Relaxed point defects in AgMg4V3O12 (I-42d)

Each is one defect in a periodic cell, named by the atoms that it adds and removes. Nearby atoms may have rearranged, and its site needn't be the most stable one. Unless it was free, the lattice is the bulk crystal's, which may come from another functional.

One interstitial V atom (Ag4Mg16O48V13, charge +4, atomic moments summing to 0.9 μB), loosely relaxed in r2SCAN:
81
Lattice="-6.8796 -6.8796 0 6.8796 -6.8796 0 3.4398 -3.4398 9.6842" pbc="T T T"
Ag 3.397 -10.34 0.101
Ag 3.451 -3.456 0.054
Mg -0.044 -10.193 0.369
Mg -0.027 -3.522 0.411
O 0.732 -12.627 0.591
O -0.303 -1.412 0.676
O -0.629 -8.286 0.791
V -4.51 -7 0.934
O 0.14 -5.492 0.884
O -3.377 -5.654 1.053
O 3.508 -8.197 1.17
O 3.317 -5.534 1.32
O -3.515 -8.377 1.395
O 1.495 -3.302 1.837
O -1.387 -10.723 1.88
O 1.444 -9.978 1.87
O -1.518 -3.685 2.014
Mg 5.259 -8.544 2.335
Mg 1.551 -5.308 2.292
Mg -1.721 -8.672 2.423
V 2.387 -8.603 2.418
Mg 1.385 -11.817 2.531
V 4.569 -5.189 2.489
V -2.351 -5.123 2.473
O 1.55 -13.862 2.623
V 1.939 -1.945 2.787
O 1.445 -7.25 2.922
O 5.477 -6.634 2.887
O -1.561 -6.54 3.003
O 3.296 -11.626 3.592
O 3.489 -8.973 3.694
O 7.075 -8.907 3.815
O -3.672 -9.031 3.912
O 0.462 -4.92 3.941
O 3.735 -4.725 3.905
O 0.305 -11.733 4.135
O -0.581 -8.894 4.057
Mg -0.01 -6.89 4.422
Mg 6.844 -6.854 4.446
Ag -3.374 -6.919 4.794
Ag 3.397 -6.834 4.799
V 0.145 -3.526 4.839
V -0.084 -10.267 4.955
Mg 3.372 -10.306 5.282
Mg -3.329 -10.286 5.522
O 5.504 -10.614 5.574
O 1.316 -9.805 5.836
O 1.424 -14.064 5.876
O 1.496 -3.395 5.912
O 5.504 -6.909 5.969
O -1.403 -6.681 5.966
O 1.477 -6.612 6.023
O -1.353 -10.648 6.065
O 3.131 -11.867 6.638
O 3.731 -8.857 6.693
O -3.11 -8.834 7.041
V 1.818 -12.903 7.106
Mg 5.124 -11.818 7.237
Mg 1.855 -8.357 7.217
V 5.154 -8.049 7.232
Mg 8.539 -8.75 7.279
V -1.755 -7.744 7.282
Mg 5.175 -5.335 7.331
V 1.687 -5.592 7.405
O 0.327 -12.158 7.472
O 3.247 -4.637 7.505
O 6.563 -8.899 7.722
O -0.226 -8.441 7.656
O 7.101 -11.761 7.89
Mg 0.177 -10.303 7.858
O 2.107 -13.902 8.471
O 4.766 -13.517 8.537
O 4.761 -6.963 8.523
O 1.955 -9.877 8.571
O 2.022 -6.818 8.573
O 4.764 -10.642 8.829
O -1.508 -10.855 8.927
O 8.731 -9.786 9.021
Mg 6.725 -10.253 9.336
V 3.37 -3.564 9.273
V 3.261 -10.315 9.601

O in place of one Ag atom (Ag3Mg16O49V12, charge -1), loosely relaxed in r2SCAN:
80
Lattice="-6.8796 -6.8796 0 6.8796 -6.8796 0 3.4398 -3.4398 9.6842" pbc="T T T"
V 0.004 -13.743 0.006
Ag 3.41 -10.326 0.01
V 0.01 -6.87 0.01
Mg -0.064 -10.324 0.465
Mg -0.034 -3.417 0.541
O 0.377 -12.309 0.885
O -0.391 -8.302 0.877
O 0.375 -5.434 0.887
O -0.415 -1.407 0.885
O -3.372 -8.217 1.163
O 3.516 -8.224 1.151
O 3.425 -5.579 1.159
O -3.494 -5.546 1.158
O 1.517 -10.012 1.929
O -1.512 -10.623 1.953
O -1.536 -3.723 1.959
O 1.502 -3.117 1.957
Mg 1.65 -12.045 2.417
V -4.47 -8.606 2.408
Mg -1.674 -8.617 2.406
V 2.398 -8.598 2.416
V -2.398 -5.156 2.434
V 4.497 -5.158 2.411
Mg 1.7 -5.13 2.384
Mg 5.228 -8.572 2.452
O 1.525 -14.06 2.904
O 1.531 -7.175 2.882
O -1.521 -6.572 2.916
O 5.381 -6.573 2.953
O 3.365 -11.647 3.691
O -3.352 -8.983 3.689
O 3.496 -8.974 3.703
O 3.372 -4.782 3.681
O 0.41 -4.864 3.935
O 0.431 -11.739 3.986
O -0.376 -8.881 3.951
O 6.471 -8.892 4.007
Mg 0.02 -6.87 4.343
Mg 0.027 -13.76 4.38
V 0.027 -10.302 4.839
Ag -3.433 -6.881 4.842
V 0.01 -3.458 4.848
Ag 3.524 -6.887 4.883
Mg -3.416 -10.33 5.279
Mg 3.453 -10.321 5.348
O 5.434 -10.806 5.661
O -1.414 -10.705 5.698
O 1.455 -9.887 5.713
O 1.486 -3.081 5.664
O 1.357 -13.836 5.981
O 1.364 -6.935 5.971
O -1.309 -6.834 5.993
O 5.601 -6.805 6.077
O 3.136 -11.838 6.804
O -3.107 -8.813 6.759
O 3.149 -4.952 6.781
O 3.796 -8.808 6.858
Mg 8.636 -8.675 7.222
V 1.712 -12.734 7.282
Mg 5.152 -11.97 7.274
Mg -1.688 -11.929 7.267
Mg 1.754 -8.662 7.283
V 5.283 -7.984 7.307
V -1.701 -7.934 7.263
V 1.727 -5.831 7.252
O 6.635 -9.032 7.457
O 0.321 -11.82 7.734
O 7.188 -11.841 7.73
O -0.282 -8.805 7.747
O 2.096 -13.846 8.514
O 4.773 -13.701 8.529
O 2.056 -6.941 8.538
O 4.547 -6.569 8.536
O -1.997 -10.659 8.82
O 4.899 -10.701 8.835
O 2.015 -9.921 8.827
O 8.91 -9.92 8.789
O 5.768 -7.325 8.929
Mg 0.026 -10.373 9.225
Mg 6.91 -10.297 9.191

O in place of one Ag atom (Ag3Mg16O49V12, charge -3), loosely relaxed in r2SCAN:
80
Lattice="-6.8796 -6.8796 0 6.8796 -6.8796 0 3.4398 -3.4398 9.6842" pbc="T T T"
Ag 3.433 -10.284 0.02
V 0.032 -6.84 0.022
Mg 0.11 -3.408 0.427
Mg -0.051 -10.305 0.492
O -0.413 -1.407 0.843
O 0.372 -12.313 0.87
O -0.358 -8.268 0.909
O 0.45 -5.44 0.925
O -3.349 -8.18 1.194
O 3.478 -8.187 1.155
O -3.511 -5.542 1.162
O 3.376 -5.569 1.38
O -1.549 -3.742 1.902
O 1.571 -3.11 1.925
O -1.501 -10.6 1.983
O 1.495 -10.005 1.961
Mg 1.601 -12.047 2.439
V -4.447 -8.59 2.437
Mg -1.653 -8.586 2.433
V 2.375 -8.582 2.435
Mg 5.217 -8.584 2.388
V -2.436 -5.127 2.452
Mg 1.697 -5.088 2.515
V 4.532 -5.136 2.534
O 1.535 -14.05 2.932
O 1.515 -7.18 2.947
O -1.544 -6.536 2.941
O 5.402 -6.595 2.954
O 3.258 -11.632 3.654
O -3.317 -8.953 3.705
O 3.499 -8.975 3.68
O 6.528 -8.936 3.815
O 3.478 -4.76 3.844
O 0.36 -11.731 4.009
O -0.394 -8.851 3.997
O 0.492 -4.851 4.057
Mg 6.865 -6.93 4.438
Mg 0 -6.785 4.401
Ag 3.428 -13.722 4.894
V -0.002 -10.285 4.879
V 6.831 -10.235 4.909
Ag 3.534 -6.937 4.975
O 5.292 -11.073 5.38
Mg -3.403 -10.268 5.389
Mg 3.452 -10.299 5.359
O 1.573 -3.01 5.58
O 1.437 -9.886 5.731
O -1.402 -10.654 5.8
O 1.342 -13.834 6.032
O -1.317 -6.861 6.032
O 1.362 -6.931 6.004
O 5.583 -6.686 6.039
O 6.308 -9.148 6.339
O 3.115 -11.815 6.839
O 3.74 -8.813 6.813
O 3.125 -4.905 6.839
O -3.099 -8.78 6.869
Mg 5.156 -11.921 7.196
Mg 8.222 -8.71 7.221
V 1.714 -12.727 7.334
Mg -1.702 -12.031 7.325
Mg 1.775 -8.627 7.299
V 5.29 -7.971 7.284
V -1.7 -7.919 7.335
V 1.705 -5.785 7.261
O 7.172 -11.744 7.655
O 0.324 -11.812 7.801
O -0.266 -8.792 7.81
O 4.638 -6.769 8.44
O 6.595 -8.355 8.475
O 2.142 -13.772 8.582
O 4.802 -13.645 8.583
O 2.027 -6.878 8.57
O -2.008 -10.683 8.823
O 4.893 -10.681 8.807
O 8.854 -9.907 8.793
O 2.022 -9.87 8.877
Mg 0.018 -10.352 9.233
Mg 6.824 -10.123 9.347
V 10.294 -10.295 9.649

O in place of one Ag atom (Ag3Mg16O49V12, charge -2, atomic moments summing to 0.9 μB), loosely relaxed in r2SCAN:
80
Lattice="-6.8796 -6.8796 0 6.8796 -6.8796 0 3.4398 -3.4398 9.6842" pbc="T T T"
V 0.001 -13.755 0.006
Ag 3.443 -10.283 0.029
V 0.015 -6.825 0.038
Mg -0.037 -10.293 0.486
Mg 0.094 -3.415 0.461
O 0.399 -12.305 0.859
O -0.37 -8.264 0.902
O 0.415 -5.424 0.947
O -0.396 -1.424 0.89
O 3.475 -8.172 1.147
O -3.357 -8.185 1.193
O -3.492 -5.534 1.151
O 3.38 -5.543 1.288
O 1.499 -9.992 1.945
O -1.537 -3.728 1.947
O -1.501 -10.601 1.959
O 1.55 -3.107 1.954
Mg 1.618 -12.034 2.429
V -4.452 -8.587 2.438
Mg -1.663 -8.585 2.425
V 2.376 -8.568 2.42
Mg 5.232 -8.59 2.44
V -2.427 -5.127 2.448
Mg 1.696 -5.088 2.499
V 4.515 -5.132 2.474
O 1.518 -14.051 2.924
O 1.516 -7.159 2.95
O 5.391 -6.581 2.931
O -1.528 -6.529 2.943
O 3.267 -11.638 3.654
O 3.494 -8.974 3.669
O -3.334 -8.949 3.716
O 3.438 -4.746 3.777
O 0.367 -11.728 3.989
O -0.416 -8.857 3.994
O 6.476 -8.909 3.988
O 0.492 -4.82 4.077
Mg 0.014 -13.77 4.396
Mg -0.005 -6.807 4.395
Ag 3.435 -13.712 4.883
V -0.022 -10.293 4.865
Ag 3.458 -6.872 4.878
V 6.85 -10.271 4.971
Mg 3.408 -10.31 5.315
O 5.285 -11.024 5.413
Mg -3.414 -10.282 5.365
O 1.408 -9.894 5.729
O 1.545 -2.979 5.665
O -1.423 -10.694 5.78
O 1.341 -13.812 6.018
O 1.329 -6.931 6.025
O -1.331 -6.847 6.012
O 5.576 -6.775 6.004
O 6.249 -9.407 6.71
O 3.703 -8.761 6.708
O 3.104 -11.784 6.823
O 3.136 -4.947 6.811
O -3.118 -8.773 6.87
Mg 5.145 -11.881 7.23
V 5.213 -7.964 7.226
V 1.711 -12.704 7.316
Mg -1.705 -12.041 7.321
Mg 1.739 -8.637 7.281
Mg 8.518 -8.639 7.281
V -1.707 -7.893 7.323
V 1.711 -5.807 7.284
O 7.172 -11.795 7.73
O 0.308 -11.822 7.796
O -0.294 -8.785 7.803
O 6.732 -8.318 8.328
O 2.172 -13.771 8.546
O 4.692 -6.844 8.474
O 4.808 -13.614 8.564
O 2.073 -6.903 8.573
O -2.006 -10.726 8.836
O 4.878 -10.622 8.815
O 8.896 -9.945 8.808
O 2.021 -9.861 8.859
Mg 0.015 -10.354 9.229
Mg 6.859 -10.163 9.243

O in place of one Mg atom (Ag4Mg15O49V12, charge -2), loosely relaxed in r2SCAN:
80
Lattice="-6.8796 -6.8796 0 6.8796 -6.8796 0 3.4398 -3.4398 9.6842" pbc="T T T"
Ag 3.434 -10.288 0.026
V -0.012 -6.86 0.003
V -0.003 -13.734 0.058
Mg 0.01 -10.267 0.499
Mg -0.021 -3.429 0.501
O 0.423 -12.243 0.822
O -0.382 -8.266 0.908
O 0.326 -5.447 0.913
O -0.442 -1.448 0.853
O 3.501 -8.169 1.135
O -3.462 -5.506 1.134
O 3.303 -5.496 1.119
O -3.302 -8.227 1.166
O 1.648 -3.213 1.701
O -1.539 -10.553 1.877
O 1.558 -9.974 1.919
O -1.537 -3.706 2.037
V -4.514 -8.615 2.375
Mg -1.681 -8.564 2.439
V 2.441 -8.57 2.422
Mg 1.656 -5.155 2.414
V 4.457 -5.094 2.358
Mg 1.572 -12.017 2.451
Mg 5.363 -8.517 2.545
V -2.428 -5.13 2.458
O -5.283 -7.127 2.557
O 5.33 -6.501 2.625
O 1.536 -7.181 2.918
O -1.532 -6.523 2.953
O 0.381 -2.371 3.365
O 3.296 -11.648 3.703
O -3.438 -8.952 3.714
O 3.558 -8.949 3.697
O 3.376 -4.763 3.693
O 0.298 -11.53 3.86
O -0.467 -8.81 4.014
O 0.498 -4.915 4.048
O 6.349 -8.592 4.386
Mg 0.004 -6.867 4.394
Ag 3.212 -13.769 4.785
Ag 3.641 -6.818 4.783
V -0.046 -10.261 4.87
V 0.076 -3.444 4.877
Mg -3.43 -10.311 5.327
Mg 3.429 -10.301 5.324
O 5.45 -10.74 5.645
O 1.436 -9.902 5.706
O -1.481 -10.698 5.757
O 1.453 -3.079 5.814
O 1.353 -6.948 6.01
O -1.358 -6.786 5.999
O 1.37 -13.792 6.14
O 5.482 -6.776 6.136
O 3.155 -11.792 6.797
O -3.152 -8.752 6.794
O 3.729 -8.818 6.787
O 3.123 -4.97 6.811
Mg 5.154 -11.935 7.249
V 1.734 -12.662 7.327
Mg -1.72 -11.968 7.294
Mg 1.718 -8.673 7.256
Mg 8.592 -8.606 7.315
V -1.731 -7.887 7.27
V 5.135 -7.919 7.313
V 1.712 -5.843 7.281
O 0.277 -11.802 7.797
O 7.177 -11.824 7.751
O -0.321 -8.781 7.75
O 6.592 -8.79 7.78
O 4.792 -13.644 8.539
O 2.147 -13.768 8.604
O 2.069 -6.958 8.559
O 4.706 -6.829 8.586
O -2.03 -10.708 8.848
O 4.873 -10.683 8.822
O 1.992 -9.923 8.813
O 8.904 -9.898 8.838
Mg -0.01 -10.326 9.245
Mg 6.882 -10.278 9.215
Ag -0.004 -13.737 9.601

O in place of one Mg atom (Ag4Mg15O49V12, charge -4), loosely relaxed in r2SCAN:
80
Lattice="-6.8796 -6.8796 0 6.8796 -6.8796 0 3.4398 -3.4398 9.6842" pbc="T T T"
V -0.057 -6.811 0.027
Ag -3.337 -10.344 0.097
O 0.635 -12.242 0.162
Ag 3.372 -10.343 0.158
Mg 0.078 -10.365 0.53
O 5.173 -6.071 0.648
Mg 0.01 -3.381 0.569
O -0.446 -8.298 0.809
O -0.33 -1.398 0.936
O 0.245 -5.427 0.987
O -3.328 -8.24 1.147
O -3.306 -5.565 1.131
O 3.003 -5.421 1.141
O 3.5 -8.16 1.243
O -1.424 -10.636 1.94
O 1.469 -9.829 1.954
O -1.521 -3.652 1.97
O 1.474 -3.119 2.022
V 4.595 -5.292 2.122
V -4.442 -8.629 2.441
Mg -1.604 -8.63 2.439
Mg 5.257 -8.507 2.443
V 2.384 -8.538 2.514
V -2.345 -5.133 2.464
Mg 1.672 -5.128 2.514
O 1.542 -14.191 2.975
O 1.47 -7.142 3.01
O -1.503 -6.61 2.956
O 5.357 -6.58 3.129
O 3.417 -4.821 3.534
O -3.3 -9.02 3.7
O 3.595 -11.591 3.818
O 3.505 -8.952 3.784
O -0.385 -8.868 4.01
O 6.48 -8.869 4.038
O 0.298 -4.855 3.983
O 0.478 -11.694 4.137
Mg 0.083 -13.679 4.324
Mg -0.022 -6.866 4.432
Ag -3.437 -6.842 4.725
Ag 3.528 -6.807 4.804
V 0.056 -10.282 4.918
V 6.886 -10.299 4.873
Mg 3.534 -3.6 5.164
Mg 3.446 -10.266 5.366
O 1.516 -3.119 5.661
O -1.388 -10.678 5.789
O 5.493 -10.634 5.833
O 1.474 -9.789 5.799
O 1.427 -13.872 5.963
O 5.694 -6.87 6.115
O -1.34 -6.779 6.054
O 1.265 -6.749 6.142
O 3.313 -5.173 6.52
O 3.172 -11.82 6.802
O -3.077 -8.722 6.767
O 3.772 -8.737 6.779
V 1.785 -12.766 7.245
Mg -1.645 -12.041 7.225
Mg 8.704 -8.773 7.238
Mg 1.732 -8.491 7.298
V 5.257 -8.003 7.329
Mg 5.187 -11.881 7.359
V -1.732 -7.832 7.364
V 1.789 -5.62 7.371
O 0.392 -11.869 7.72
O 6.734 -8.847 7.788
O -0.312 -8.728 7.83
O 7.128 -11.811 7.91
O 2.349 -3.644 8.2
O 2.151 -13.876 8.505
O 4.796 -13.491 8.559
O 4.841 -6.961 8.618
O 2.176 -6.792 8.579
O 4.84 -10.537 8.837
O 1.999 -9.842 8.77
O -1.899 -10.996 8.857
Mg -0.009 -10.321 9.236
Mg 6.918 -10.221 9.381
V 3.469 -3.492 9.536

O in place of one Mg atom (Ag4Mg15O49V12, charge -3, atomic moments summing to 0.9 μB), loosely relaxed in r2SCAN:
80
Lattice="-6.8796 -6.8796 0 6.8796 -6.8796 0 3.4398 -3.4398 9.6842" pbc="T T T"
Ag -3.355 -10.296 0.027
V -0.066 -6.819 0.031
Ag 3.35 -10.348 0.204
O 0.619 -12.31 0.296
Mg 0.103 -10.379 0.527
O 5.119 -6.081 0.512
Mg 0.005 -3.398 0.574
O -0.447 -8.305 0.813
O 0.253 -5.439 0.991
O -0.328 -1.394 0.953
O -3.303 -5.571 1.128
O -3.317 -8.249 1.158
O 2.989 -5.372 1.176
O 3.472 -8.133 1.256
O -1.458 -10.672 1.9
O 1.467 -9.821 1.987
V 4.609 -5.334 1.982
O -1.519 -3.655 1.96
O 1.475 -3.13 2.017
V -4.437 -8.643 2.442
Mg -1.613 -8.628 2.434
Mg 5.234 -8.552 2.455
V 2.372 -8.517 2.54
V -2.354 -5.131 2.466
Mg 1.633 -5.12 2.546
O 1.558 -14.199 2.975
O 1.471 -7.12 3.036
O -1.52 -6.609 2.967
O 5.302 -6.591 3.07
O 3.394 -4.859 3.625
O -3.299 -9.061 3.695
O 3.583 -11.552 3.803
O 3.518 -8.862 3.814
O -0.399 -8.874 4
O 6.478 -8.856 4.039
O 0.272 -4.842 4.004
O 0.436 -11.708 4.121
Mg 0.1 -13.688 4.304
Mg -0.041 -6.862 4.428
Ag -3.451 -6.826 4.701
Ag 3.676 -6.607 4.8
V 0.052 -10.287 4.907
V 6.878 -10.282 4.892
Mg -3.34 -10.412 5.233
Mg 3.443 -10.245 5.358
O 1.504 -3.113 5.69
O -1.375 -10.666 5.809
O 1.475 -9.791 5.776
O 5.486 -10.601 5.855
O 1.445 -13.881 5.965
O -1.344 -6.76 6.036
O 5.717 -6.876 6.097
O 1.265 -6.716 6.161
O 3.345 -5.22 6.454
O 3.756 -8.69 6.745
O 3.178 -11.823 6.799
O -3.07 -8.737 6.782
V 1.809 -12.787 7.248
Mg -1.608 -12.043 7.225
Mg 5.173 -11.895 7.346
Mg 8.709 -8.799 7.292
Mg 1.728 -8.488 7.283
V 5.254 -8.003 7.315
V -1.708 -7.84 7.331
V 1.768 -5.605 7.4
O 0.416 -11.889 7.728
O 6.72 -8.849 7.811
O -0.3 -8.734 7.809
O 7.119 -11.795 7.936
O 2.445 -3.738 8.149
O 2.183 -13.903 8.51
O 4.817 -13.539 8.56
O 4.827 -6.959 8.595
O 2.161 -6.777 8.593
O 4.826 -10.547 8.829
O 2.006 -9.833 8.765
O -1.846 -11.014 8.87
Mg 0.026 -10.323 9.241
Mg 6.805 -10.233 9.376
V 3.526 -3.541 9.539

O in place of one Mg atom (Ag4Mg15O49V12, charge +1, atomic moments summing to 0.9 μB), loosely relaxed in r2SCAN:
80
Lattice="-6.8796 -6.8796 0 6.8796 -6.8796 0 3.4398 -3.4398 9.6842" pbc="T T T"
Ag 3.382 -10.364 0.226
V 6.991 -6.997 0.429
Mg -0.052 -3.572 0.393
Mg -0.005 -10.225 0.511
O -0.568 -1.648 0.729
O -0.515 -8.275 0.804
O 0.339 -5.512 0.878
O -3.333 -8.323 1.047
O 3.481 -8.226 1.147
O -3.401 -5.613 1.074
O 3.315 -5.529 1.168
O 0.488 -12.119 1.279
O 1.535 -3.276 1.744
O -1.583 -10.587 1.912
O -1.562 -3.791 1.903
O 1.309 -9.637 2.055
V -4.545 -8.719 2.231
O -5.704 -7.483 2.31
Mg 5.193 -8.701 2.423
Mg -1.715 -8.555 2.383
V -2.456 -5.183 2.432
Mg 1.618 -5.174 2.411
V 4.477 -5.168 2.384
O 1.204 -11.981 2.487
V 2.393 -8.465 2.491
O 5.377 -6.631 2.72
O -1.58 -6.598 2.993
O 1.534 -7.069 3.053
O 0.271 -11.83 3.669
O 3.547 -8.951 3.734
O -3.556 -8.926 3.664
O 3.438 -4.794 3.709
O 3.477 -11.633 3.794
O 6.52 -8.912 3.944
O -0.532 -8.793 4.03
O 0.417 -4.814 3.998
Mg 6.883 -6.946 4.22
Mg -0.043 -6.792 4.414
Ag -3.49 -6.86 4.63
V -0.004 -10.268 4.667
V 6.925 -10.286 4.899
Ag 3.468 -6.868 4.866
Mg -3.448 -10.309 5.29
Mg 3.512 -10.292 5.308
O -1.335 -10.825 5.581
O 1.402 -9.946 5.567
O 1.413 -13.672 5.778
O 5.51 -10.66 5.795
O 1.465 -2.999 5.793
O 5.608 -6.887 5.93
O 1.317 -6.895 5.998
O -1.382 -6.768 6.055
O 3.158 -11.789 6.788
O -3.076 -8.857 6.771
O 3.766 -8.787 6.753
O 3.178 -4.946 6.802
V 1.738 -12.683 7.166
Mg 1.704 -8.658 7.181
V 5.214 -7.952 7.228
Mg 5.208 -11.962 7.296
Mg -1.721 -11.936 7.308
V -1.708 -7.933 7.291
V 1.75 -5.83 7.292
Mg 8.735 -8.762 7.436
O 0.304 -11.843 7.705
O -0.313 -8.862 7.669
O 7.273 -11.781 7.829
O 6.663 -8.768 7.828
O 2.153 -13.821 8.419
O 2.057 -7.01 8.504
O 4.774 -6.819 8.455
O 4.847 -13.767 8.649
O 2.026 -9.907 8.694
O 4.902 -10.728 8.826
O -2.031 -10.711 9.042
Mg 0.075 -10.344 9.19
O 9.119 -9.725 9.221
Mg 6.9 -10.315 9.284
Ag 0.059 -13.795 9.562
V 3.417 -10.329 9.613

O in place of one V atom (Ag4Mg16O49V11, charge +1), loosely relaxed in r2SCAN:
80
Lattice="-6.8796 -6.8796 0 6.8796 -6.8796 0 3.4398 -3.4398 9.6842" pbc="T T T"
Ag -3.387 -10.287 0.006
V -6.848 -6.9 0.038
V -0.016 -6.868 0.034
Mg 0.076 -3.453 0.383
Mg -0.029 -10.33 0.513
O 0.443 -12.344 0.904
O -0.438 -8.282 0.922
O 0.359 -5.431 0.908
O -0.409 -1.48 0.87
O -3.381 -5.051 1.099
O 3.486 -8.205 1.194
O -3.382 -8.119 1.157
O 3.355 -5.544 1.176
O -1.688 -3.662 1.621
O -1.569 -10.601 1.906
O 1.555 -3.144 1.875
O 1.489 -9.998 1.957
O -2.392 -4.737 2.047
V -4.52 -8.583 2.377
Mg 5.199 -8.561 2.429
Mg 1.63 -5.185 2.436
V 4.467 -5.15 2.434
Mg 1.719 -11.981 2.491
Mg -1.662 -8.603 2.483
V 2.371 -8.613 2.469
O 1.439 -14.084 2.788
O 5.325 -6.58 2.916
O 1.508 -7.198 2.959
O -1.812 -6.797 3.348
O 3.515 -9.065 3.692
O 3.361 -4.754 3.696
O -3.472 -8.919 3.767
O 0.322 -11.764 3.948
O 6.476 -8.929 3.938
O 0.335 -4.894 3.926
O 3.085 -11.824 4.008
O -0.365 -8.934 3.993
Mg 6.887 -6.892 4.321
Mg -0.093 -6.876 4.425
Ag -3.421 -6.829 4.475
Ag 3.465 -6.926 4.835
V -0.02 -3.48 4.831
V 0.001 -10.352 4.875
Mg 3.456 -10.368 5.339
Mg 3.443 -3.453 5.33
O -1.447 -10.728 5.737
O 1.445 -9.965 5.742
O 1.414 -3.134 5.732
O 1.63 -13.792 5.757
O 5.468 -10.747 5.759
O 1.329 -6.915 5.979
O 5.65 -6.858 5.978
O -1.353 -6.811 6.114
O -3.129 -8.81 6.756
O 3.784 -8.798 6.756
O 3.164 -4.983 6.77
O 3.168 -11.812 6.923
V 1.777 -12.739 7.186
Mg 1.741 -8.688 7.245
V 5.221 -7.96 7.237
V 1.753 -5.843 7.248
Mg -1.695 -11.996 7.255
Mg 5.166 -11.974 7.325
Mg 8.645 -8.733 7.252
V -1.736 -7.957 7.319
O 0.344 -11.893 7.673
O 6.63 -8.828 7.747
O -0.292 -8.809 7.779
O 7.177 -11.933 7.909
O 2.085 -13.876 8.453
O 2.184 -6.981 8.455
O 4.852 -6.83 8.502
O 4.741 -13.738 8.616
O -1.982 -10.745 8.834
O 2.012 -9.909 8.816
O 8.925 -9.941 8.84
O 4.879 -10.701 8.872
Mg 0.053 -10.374 9.112
Mg 6.888 -10.297 9.251
Ag 6.843 -13.554 9.533

O in place of one V atom (Ag4Mg16O49V11, charge -1), loosely relaxed in r2SCAN:
80
Lattice="-6.8796 -6.8796 0 6.8796 -6.8796 0 3.4398 -3.4398 9.6842" pbc="T T T"
V -0.025 -6.864 0.005
Ag 3.458 -10.4 0.389
Mg -0.096 -3.452 0.403
Mg -0.007 -10.324 0.568
O -3.768 -5.395 0.783
O -0.328 -1.372 0.838
O 0.334 -12.327 0.928
O -0.451 -8.273 0.914
O 0.343 -5.439 0.882
O 3.4 -8.27 1.044
O -3.394 -8.148 1.138
O 3.356 -5.564 1.138
O -1.791 -3.483 1.462
O 1.483 -3.164 1.839
O -1.575 -10.602 1.944
O 1.441 -9.985 2.056
Mg 5.216 -8.598 2.334
Mg 1.876 -12.126 2.36
V -4.528 -8.624 2.359
V 2.351 -8.588 2.433
Mg 1.628 -5.155 2.391
V 4.468 -5.171 2.404
Mg -1.729 -8.54 2.455
O 1.484 -14.115 2.891
O 1.486 -7.175 2.905
O 5.328 -6.598 2.894
O -2.227 -5.348 3.064
O -1.807 -6.714 3.455
O -3.455 -9.081 3.624
O 3.5 -8.995 3.653
O 3.358 -4.808 3.671
O 3.389 -11.911 3.769
O 0.437 -11.77 3.893
O 6.449 -8.935 3.904
O -0.427 -8.885 3.978
O 0.427 -4.884 3.961
Mg 0.008 -13.763 4.31
Mg -0.051 -6.855 4.441
V 0.026 -10.352 4.777
Ag 3.465 -6.906 4.832
V 0.001 -3.456 4.81
Ag -3.519 -7.064 4.977
Mg 3.498 -10.424 5.235
Mg -3.422 -10.327 5.305
O 1.482 -9.981 5.635
O -1.404 -10.782 5.652
O 5.487 -10.738 5.731
O 1.434 -3.02 5.684
O 1.349 -6.94 5.91
O 1.331 -13.81 6.031
O 5.58 -6.825 5.958
O -1.289 -6.774 6.213
O 3.787 -8.828 6.702
O 3.155 -4.945 6.742
O 3.171 -11.834 6.838
O -3.091 -8.771 6.801
Mg 1.772 -8.683 7.162
V 5.173 -7.927 7.223
V 1.727 -5.834 7.197
V 1.756 -12.709 7.302
Mg -1.704 -11.956 7.256
Mg 5.203 -11.957 7.31
Mg 8.615 -8.668 7.256
V -1.653 -7.951 7.39
O -0.234 -8.866 7.57
O 6.586 -8.788 7.74
O 0.32 -11.856 7.788
O 7.217 -11.851 7.767
O 2.131 -6.976 8.389
O 4.767 -6.818 8.484
O 2.191 -13.821 8.556
O -2.003 -10.631 8.743
O 2.043 -9.917 8.74
O 5.041 -13.788 8.822
O 4.869 -10.707 8.839
O 8.865 -9.891 8.802
Mg 0.022 -10.254 9.178
Mg 6.884 -10.311 9.182
V 3.449 -17.145 9.652
Ag -0.003 -13.726 9.678
